Relaxed crystal structures

ScNi6Ge4 (P-6m2), relaxed in r2SCAN:
{"group": "P-6m2", "cell": {"a": 6.747, "c": 3.64}, "sites": [["Sc", "1a", 0, 0, 0], ["Ni", "3j", 0.5365, 0.4635, 0], ["Ni", "3k", 0.2035, 0.7965, 0.5], ["Ge", "1c", "1/3", "2/3", 0], ["Ge", "3k", 0.8125, 0.1875, 0.5]]}

Mg8Ni12Ge4C (R3m), no spin, relaxed in r2SCAN:
{"group": "R3m", "cell": {"a": 9.948, "c": 11.636}, "sites": [["Ge", "3a", 0, 0, 0], ["Ge", "9b", 0.5023, 0.4977, 0.0111], ["Mg", "3a", 0, 0, 0.4251], ["Mg", "3a", 0, 0, 0.6511], ["Mg", "9b", 0.5004, 0.4996, 0.3818], ["Mg", "9b", 0.5056, 0.4944, 0.6304], ["Ni", "9b", 0.0869, 0.9131, 0.1624], ["Ni", "9b", 0.5829, 0.4171, 0.1761], ["Ni", "18c", 0.5836, 0.9175, 0.1772], ["C", "3a", 0, 0, 0.2471]]}

Ni3Al2Ge (P-3m1), relaxed in r2SCAN:
{"group": "P-3m1", "cell": {"a": 4.056, "c": 4.98}, "sites": [["Ge", "1a", 0, 0, 0], ["Al", "2d", "1/3", "2/3", 0.342], ["Ni", "1b", 0, 0, 0.5], ["Ni", "2d", "1/3", "2/3", 0.8403]]}

Ni2ZnGe (Fm-3m), relaxed in PBEsol:
{"group": "Fm-3m", "cell": {"a": 5.723}, "sites": [["Ge", "4a", 0, 0, 0], ["Zn", "4b", 0.5, 0.5, 0.5], ["Ni", "8c", 0.25, 0.25, 0.25]]}

Mo4Ni6Ge2C (Pm), no spin, relaxed in r2SCAN:
{"group": "Pm", "cell": {"a": 4.789, "b": 7.796, "c": 4.794, "beta": 118.32}, "sites": [["Mo", "2c", 0, 0.2107, 0], ["Mo", "2c", 0.3057, 0.3249, 0.6512], ["Ni", "1a", 0.4002, 0, 0.4199], ["Ni", "1a", 0.4953, 0, 0.9647], ["Ni", "1a", 0.9658, 0, 0.5202], ["Ni", "1b", 0.3153, 0.5, 0.149], ["Ni", "1b", 0.8209, 0.5, 0.6576], ["Ni", "1b", 0.8217, 0.5, 0.1453], ["Ge", "2c", 0.6483, 0.2517, 0.3101], ["C", "1a", 0.7714, 0, 0.7945]]}

Ni3Ga2Ge (P-3m1), relaxed in r2SCAN:
{"group": "P-3m1", "cell": {"a": 4.084, "c": 5.013}, "sites": [["Ge", "1a", 0, 0, 0], ["Ga", "2d", "1/3", "2/3", 0.3457], ["Ni", "1b", 0, 0, 0.5], ["Ni", "2d", "1/3", "2/3", 0.8469]]}

Ni3Ga2Ge (P6/mmm), relaxed in r2SCAN:
{"group": "P6/mmm", "cell": {"a": 4.872, "c": 4.047}, "sites": [["Ge", "1a", 0, 0, 0], ["Ga", "2d", "1/3", "2/3", 0.5], ["Ni", "3f", 0.5, 0, 0]]}

Ni3In2Ge (P6/mmm), relaxed in r2SCAN:
{"group": "P6/mmm", "cell": {"a": 4.989, "c": 4.47}, "sites": [["Ge", "1a", 0, 0, 0], ["In", "2d", "1/3", "2/3", 0.5], ["Ni", "3f", 0.5, 0, 0]]}

Ni2AlGe (P21), relaxed in r2SCAN:
{"group": "P2_1", "cell": {"a": 4.6, "b": 4.663, "c": 4.548, "beta": 88.25}, "sites": [["Ni", "2a", 0.1565, 0.14, 0.895], ["Ni", "2a", 0.3535, 0.8526, 0.3872], ["Al", "2a", 0.8456, 0.846, 0.5938], ["Ge", "2a", 0.6664, 0.1523, 0.1045]]}

NiGe (Pnma), relaxed in PBEsol:
{"group": "Pnma", "cell": {"a": 5.319, "b": 3.437, "c": 5.734}, "sites": [["Ni", "4c", 0.007, 0.25, 0.1889], ["Ge", "4c", 0.1887, 0.25, 0.5884]]}

Ni2GeSi (P21/m), relaxed in PBEsol:
{"group": "P2_1/m", "cell": {"a": 5.213, "b": 3.383, "c": 5.657, "beta": 89.87}, "sites": [["Ni", "2e", 0.0024, 0.25, 0.199], ["Ni", "2e", 0.5129, 0.25, 0.3212], ["Si", "2e", 0.1828, 0.25, 0.5815], ["Ge", "2e", 0.6865, 0.25, 0.909]]}

Ni2GaGe (P21), relaxed in r2SCAN:
{"group": "P2_1", "cell": {"a": 4.644, "b": 4.624, "c": 4.614, "beta": 88.41}, "sites": [["Ni", "2a", 0.1482, 0.14, 0.8959], ["Ni", "2a", 0.3649, 0.8586, 0.3885], ["Ga", "2a", 0.8492, 0.8445, 0.59], ["Ge", "2a", 0.6629, 0.1573, 0.0965]]}

Ni4GaGe3 (Pm), relaxed in PBEsol:
{"group": "Pm", "cell": {"a": 5.419, "b": 3.307, "c": 5.828, "beta": 90.15}, "sites": [["Ni", "1a", 0.007, 0, 0.189], ["Ni", "1a", 0.5143, 0, 0.311], ["Ni", "1b", 0.992, 0.5, 0.819], ["Ni", "1b", 0.502, 0.5, 0.6928], ["Ga", "1a", 0.1947, 0, 0.5855], ["Ge", "1a", 0.6922, 0, 0.9202], ["Ge", "1b", 0.8203, 0.5, 0.4265], ["Ge", "1b", 0.3117, 0.5, 0.0842]]}

Ni4Ge3As (Pm), relaxed in PBEsol:
{"group": "Pm", "cell": {"a": 5.244, "b": 3.497, "c": 5.792, "beta": 90.01}, "sites": [["Ni", "1a", 0.007, 0, 0.192], ["Ni", "1a", 0.504, 0, 0.3031], ["Ni", "1b", 0.9933, 0.5, 0.7986], ["Ni", "1b", 0.4927, 0.5, 0.6888], ["As", "1a", 0.1912, 0, 0.5828], ["Ge", "1a", 0.6923, 0, 0.908], ["Ge", "1b", 0.8035, 0.5, 0.4017], ["Ge", "1b", 0.3085, 0.5, 0.0832]]}

Ni2SnGe (Pmmn), relaxed in r2SCAN:
{"group": "Pmmn", "origin": 2, "cell": {"a": 3.793, "b": 5.009, "c": 6.447}, "sites": [["Ni", "4e", 0.25, 0.0045, 0.2221], ["Sn", "2a", 0.25, 0.25, 0.5847], ["Ge", "2b", 0.25, 0.75, 0.9089]]}
